Relaxed structures from a DFT study of interstitial O in amorphous In-Ga oxide (In:Ga = 1:5)

They can include metastable forms and reference structures, such as a clean host or a free molecule. Learned potentials proposed many of the starting structures, and made any amorphous part.

A periodic cell (Ga60In12O109, charge -2), relaxed in HSE06:
181
Lattice="13.0567 0 0 0 13.0567 0 0 0 13.0567" pbc="T T T"
Ga 11.242 0.802 0.027
O 12.565 10.152 0.236
O 4.908 10.528 0.151
O 12.515 2.308 0.272
In 1.036 11.549 0.294
Ga 9.657 5.276 0.386
In 6.902 10.145 0.532
O 1.78 0.463 0.576
O 6.037 5.588 0.596
Ga 6.206 1.45 0.827
Ga 12.153 3.984 0.825
O 4.573 0.438 0.918
O 12.764 7.347 0.893
O 9.8 8.775 0.95
Ga 2.303 3.983 1.169
O 3.318 5.471 1.19
Ga 2.899 8.731 1.489
O 0.608 4.709 1.558
O 2.229 10.372 1.734
Ga 9.716 12.05 1.652
O 10.837 0.558 1.834
Ga 3.001 1.012 1.789
O 10.689 4.49 1.847
O 8.666 6.223 1.825
O 4.474 7.859 1.857
In 11.621 9.275 1.899
O 7.948 12.033 2.066
Ga 6.849 5.549 2.215
O 3.008 2.746 2.324
Ga 0.456 6.481 2.303
Ga 8.795 8.012 2.316
O 7.233 9.034 2.269
O 1.988 7.487 2.543
O 6.677 1.567 2.573
O 0.36 11.909 2.629
O 10.807 11.046 2.695
O 7.691 4.053 2.916
Ga 3.385 6.319 2.859
Ga 5.729 8.3 3.125
Ga 11.857 12.707 3.148
Ga 1.196 10.424 3.292
O 5.162 4.545 3.36
O 13.033 9 3.4
Ga 7.202 12.99 3.415
O 2.728 0.332 3.517
In 9.588 4.509 3.563
O 6.608 6.74 3.614
O 10.088 8.182 3.587
Ga 6.329 3.055 3.744
O 2.34 4.934 3.683
O 12.776 1.346 3.775
O 5.579 12.188 3.756
O 12.969 6.223 4.045
Ga 3.503 3.528 4.186
O 4.915 9.371 4.321
Ga 4.362 0.36 4.402
O 4.069 6.992 4.446
Ga 1.354 1.133 4.548
O 4.782 2.116 4.462
O 10.731 0.029 4.597
O 9.782 2.703 4.632
O 2.276 10.212 4.714
Ga 0.87 4.587 4.817
Ga 11.45 1.942 4.929
Ga 5.371 5.74 4.923
O 12.193 3.864 5.043
Ga 13.014 7.856 4.984
O 7.731 0.612 5.065
O 1.911 2.813 5.069
Ga 10.084 8.831 5.273
Ga 5.196 10.9 5.26
O 9.631 5.448 5.442
Ga 3.345 8.585 5.389
O 6.935 3.329 5.529
Ga 8.399 2.226 5.741
O 9.353 10.436 5.743
O 4.361 4.392 5.787
O 1.608 7.82 5.811
O 11.853 9.099 5.773
O 4.244 12.465 5.935
Ga 10.206 12.063 5.993
O 1.093 13.03 5.963
O 6.83 10.998 6.081
Ga 11.321 4.999 6.278
O 6.481 6.329 6.309
O 8.827 8.017 6.465
In 2.361 11.42 6.46
O 1.582 4.93 6.561
Ga 8.327 6.197 6.572
O 3.969 9.971 6.576
O 11.494 1.423 6.718
O 12.101 6.625 6.651
Ga 5.283 3.085 6.758
Ga 7.895 9.68 6.944
In 7.001 12.842 6.97
Ga 2.036 6.628 7.148
O 3.759 7.283 7.104
O 11.704 11.779 7.051
Ga 12.943 0.387 7.334
O 3.646 2.286 7.32
Ga 12.287 10.07 7.319
O 9.072 12.802 7.302
Ga 2.162 3.328 7.354
O 6.103 1.524 7.509
O 8.867 2.463 7.554
Ga 5.527 7.324 7.569
O 6.3 8.967 7.651
O 0.996 10.273 7.651
O 0.767 2.227 7.777
O 11.248 4.161 7.848
Ga 10.719 2.473 8.072
O 8.35 5.222 8.152
O 5.905 4.026 8.346
O 3.155 12.078 8.41
In 4.351 0.7 8.526
Ga 12.156 7.091 8.457
O 11.434 8.86 8.523
In 4.743 10.28 8.485
O 8.795 10.307 8.517
Ga 7.662 3.442 8.599
O 0.962 6.703 8.705
O 5.897 12.073 8.666
Ga 9.34 12.069 8.947
O 0.427 12.842 8.984
O 2.467 4.132 9.216
O 5.73 6.884 9.321
O 11.604 1.682 9.509
Ga 0.237 2.449 9.501
Ga 9.792 9.076 9.455
In 1.679 11.068 9.519
O 11.018 6.355 9.689
O 3.149 9.612 9.695
Ga 5.505 5.123 9.782
O 8.335 7.941 9.824
Ga 1.38 5.419 9.995
O 10.715 11.813 10.003
In 8.851 5.948 10.056
O 8.102 12.761 10.118
O 4.462 2.002 10.208
O 13.027 4.197 10.192
O 7.489 2.507 10.267
O 9.767 3.959 10.269
O 5.849 9.931 10.329
Ga 12.247 12.651 10.327
Ga 6.598 11.654 10.495
Ga 11.383 4.799 10.628
O 1.549 1.87 10.652
Ga 6.549 8.193 10.675
Ga 3.106 3.145 10.803
O 0.107 10.979 10.815
O 7.016 5.129 10.857
O 4.29 4.693 11.092
O 12.979 8.098 11.086
Ga 6.038 1.627 11.173
O 10.354 9.289 11.2
O 5.322 12.846 11.243
Ga 8.948 2.803 11.448
Ga 12.162 9.636 11.54
In 3.829 9.493 11.612
O 1.822 5.995 11.669
O 4.978 7.77 11.662
O 9.918 1.369 11.904
Ga 8.719 12.825 11.935
O 2.725 11.441 11.985
O 12.711 0.182 12.059
O 9.372 6.487 12.077
O 7.583 11.326 12.105
Ga 9.263 8.286 12.307
O 7.465 8.562 12.316
Ga 0.991 1.662 12.42
Ga 0.837 7.399 12.435
O 7.364 0.984 12.549
Ga 6.704 4.377 12.508
O 11.322 4.814 12.476
In 3.984 6.253 12.506
O 2.325 3.09 12.625
Ga 4.293 12.194 12.648
O 5.689 2.815 12.701
O 2.504 8.264 12.812
O 8.471 3.878 12.911
O 10.11 12.135 12.93
